Relaxed structures: P63mc BeO(10-10) on I41/amd Mg2NF(001)

3 cells of BeO(10-10) on 2 of Mg2NF(001), with [0001] along [100]; the film is strained by +3.0% and −4.8% in the plane and +0.2% along its normal. The learned potential PET-MAD placed the film on the substrate, for up to three pairs of terminations. DFT then relaxed up to 6 Å on each side of the interface, with the rest of the substrate held and the rest of the film rigid, and the same atoms of each slab alone.

The interface (42 Be, 16 F, 32 Mg, 16 N and 42 O atoms), relaxed in r2SCAN+rVV10:
148
Lattice="4.1561 0 0 0 8.3123 0 0 0 48" pbc="T T F"
Mg 2.074 2.078 6.846
Mg 2.074 6.234 6.846
F 4.154 2.078 6.908
F 4.154 6.234 6.908
N 2.074 0 7.177
N 2.074 4.156 7.177
Mg 4.153 4.154 7.435
Mg 4.153 8.31 7.435
Mg 2.076 -0.001 9.274
Mg 2.076 4.155 9.274
N 4.155 0 9.65
N 4.155 4.156 9.65
F 2.077 2.076 9.706
F 2.077 6.233 9.706
Mg 4.154 2.077 10.039
Mg 4.154 6.234 10.039
Mg 0 0 11.781
Mg 0 4.156 11.781
F 2.078 0 12.15
N 0 2.078 12.15
F 2.078 4.156 12.15
N 0 6.234 12.15
Mg 2.078 2.078 12.518
Mg 2.078 6.234 12.518
Mg 0 2.078 14.277
Mg 0 6.234 14.277
F 0 0 14.646
N 2.078 2.078 14.646
F 0 4.156 14.646
N 2.078 6.234 14.646
Mg 2.078 0 15.015
Mg 2.078 4.156 15.015
Mg 2.078 2.078 16.774
Mg 2.078 6.234 16.774
N 2.078 0 17.143
F 0 2.078 17.143
N 2.078 4.156 17.143
F 0 6.234 17.143
Mg 0 0 17.512
Mg 0 4.156 17.512
Mg 2.078 0 19.271
Mg 2.078 4.156 19.271
N 0 0 19.639
F 2.078 2.078 19.639
N 0 4.156 19.639
F 2.078 6.234 19.639
Mg 0 2.078 20.008
Mg 0 6.234 20.008
Mg 0.004 0 21.816
Mg 4.153 4.156 21.84
N 0 2.073 22.11
N 0 6.24 22.11
F 2.084 0 22.372
F 2.071 4.156 22.405
Mg 2.078 2.074 22.48
Mg 2.078 6.239 22.481
F 4.133 4.156 24.075
F 0.013 0 24.151
Mg 2.13 0 24.509
Mg 0.001 2.052 24.452
Mg 2.046 4.156 24.533
Mg 0.001 6.26 24.452
N 2.09 2.053 24.652
N 2.09 6.26 24.652
Be 1.801 1.615 26.349
Be 1.801 6.698 26.35
O 0.227 1.451 26.513
O 0.227 6.862 26.512
O 0.286 4.157 26.627
O 2.31 0.001 27.004
Be 3.93 0 27.134
Be 1.698 4.157 27.106
Be 3.924 2.755 27.3
Be 3.925 5.558 27.301
O 2.328 2.789 27.374
O 2.329 5.524 27.374
Be 1.836 0.001 28.701
O 0.231 0.001 28.786
Be 1.842 2.721 28.931
O 0.245 2.765 28.898
O 0.244 5.548 28.899
Be 1.841 5.593 28.931
O 2.317 1.345 29.594
Be 3.927 1.357 29.603
O 2.316 4.157 29.631
Be 3.924 4.156 29.638
O 2.317 6.969 29.594
Be 3.927 6.956 29.603
O 0.242 1.385 31.189
Be 1.844 1.387 31.178
O 0.242 4.155 31.189
Be 1.844 4.158 31.178
O 0.242 6.926 31.189
Be 1.844 6.929 31.178
O 2.321 0 31.945
O 2.321 2.771 31.945
O 2.321 5.541 31.945
Be 3.923 0.002 31.955
Be 3.923 2.773 31.955
Be 3.923 5.543 31.955
O 0.242 -0.001 33.523
Be 1.844 0.002 33.512
O 0.242 2.77 33.523
Be 1.844 2.773 33.512
O 0.242 5.541 33.523
Be 1.844 5.544 33.512
O 2.321 1.385 34.279
Be 3.923 1.387 34.289
O 2.321 4.156 34.279
Be 3.923 4.158 34.289
O 2.321 6.927 34.279
Be 3.923 6.929 34.289
Be 1.844 1.387 35.846
Be 1.844 4.158 35.846
Be 1.844 6.929 35.846
O 0.242 1.385 35.857
O 0.242 4.155 35.857
O 0.242 6.926 35.857
O 2.321 0 36.613
Be 3.923 0.002 36.623
O 2.321 2.771 36.613
Be 3.923 2.773 36.623
O 2.321 5.541 36.613
Be 3.923 5.543 36.623
O 0.247 0.001 38.188
Be 1.857 0.001 38.189
O 0.247 2.772 38.188
Be 1.857 2.772 38.189
O 0.247 5.542 38.188
Be 1.857 5.542 38.189
O 2.324 1.386 38.934
Be 3.917 1.387 38.906
O 2.324 4.157 38.934
Be 3.917 4.157 38.906
O 2.324 6.928 38.934
Be 3.917 6.928 38.906
O 0.246 1.387 40.526
O 0.246 4.157 40.526
O 0.246 6.928 40.526
Be 1.86 1.387 40.601
Be 1.86 4.158 40.601
Be 1.86 6.929 40.601
Be 3.808 0.002 41.012
Be 3.808 2.772 41.012
Be 3.808 5.543 41.012
O 2.334 0.002 41.245
O 2.334 2.772 41.245
O 2.334 5.543 41.245

The strained slab of P63mc BeO(10-10) alone (42 Be and 42 O atoms), relaxed in r2SCAN+rVV10:
84
Lattice="4.1561 0 0 0 8.3123 0 0 0 28" pbc="T T F"
O 0.257 1.388 6.645
O 0.257 4.159 6.645
O 0.257 6.929 6.645
Be 1.729 1.388 6.869
Be 1.729 4.159 6.869
Be 1.73 6.929 6.869
Be 3.938 0.002 7.281
Be 3.938 2.773 7.281
Be 3.938 5.544 7.281
O 2.324 0.002 7.362
O 2.324 2.773 7.362
O 2.323 5.544 7.362
O 0.247 0.002 8.96
Be 1.841 0.002 8.984
O 0.246 2.773 8.96
Be 1.84 2.773 8.984
O 0.247 5.544 8.96
Be 1.841 5.544 8.984
O 2.325 1.388 9.708
Be 3.938 1.387 9.706
O 2.325 4.159 9.708
Be 3.938 4.158 9.706
O 2.324 6.929 9.708
Be 3.938 6.929 9.706
O 0.245 1.386 11.288
Be 1.848 1.389 11.277
O 0.245 4.157 11.288
Be 1.848 4.16 11.277
O 0.245 6.928 11.288
Be 1.848 6.931 11.277
O 2.324 0.001 12.044
O 2.324 2.772 12.044
O 2.324 5.543 12.044
Be 3.926 0.004 12.054
Be 3.926 2.774 12.054
Be 3.926 5.545 12.054
O 0.245 0.001 13.622
Be 1.848 0.004 13.611
O 0.245 2.772 13.622
Be 1.848 2.774 13.611
O 0.245 5.542 13.622
Be 1.848 5.545 13.611
O 2.324 1.387 14.378
Be 3.926 1.389 14.388
O 2.324 4.158 14.378
Be 3.926 4.16 14.388
O 2.324 6.928 14.378
Be 3.926 6.93 14.388
Be 1.848 1.389 15.945
Be 1.848 4.16 15.945
Be 1.848 6.931 15.945
O 0.245 1.386 15.956
O 0.245 4.157 15.956
O 0.245 6.928 15.956
O 2.324 0.001 16.712
Be 3.926 0.004 16.722
O 2.324 2.772 16.712
Be 3.926 2.774 16.722
O 2.324 5.543 16.712
Be 3.926 5.545 16.722
O 0.25 0.002 18.288
Be 1.86 0.002 18.288
O 0.25 2.773 18.288
Be 1.86 2.773 18.288
O 0.25 5.544 18.288
Be 1.86 5.544 18.288
O 2.328 1.388 19.034
Be 3.92 1.388 19.006
O 2.328 4.158 19.034
Be 3.92 4.159 19.006
O 2.328 6.929 19.034
Be 3.92 6.93 19.006
O 0.25 1.388 20.625
O 0.25 4.159 20.625
O 0.25 6.929 20.625
Be 1.864 1.389 20.7
Be 1.864 4.159 20.7
Be 1.864 6.93 20.7
Be 3.812 0.003 21.111
Be 3.812 2.774 21.111
Be 3.812 5.545 21.111
O 2.337 0.003 21.344
O 2.337 2.774 21.344
O 2.337 5.545 21.344
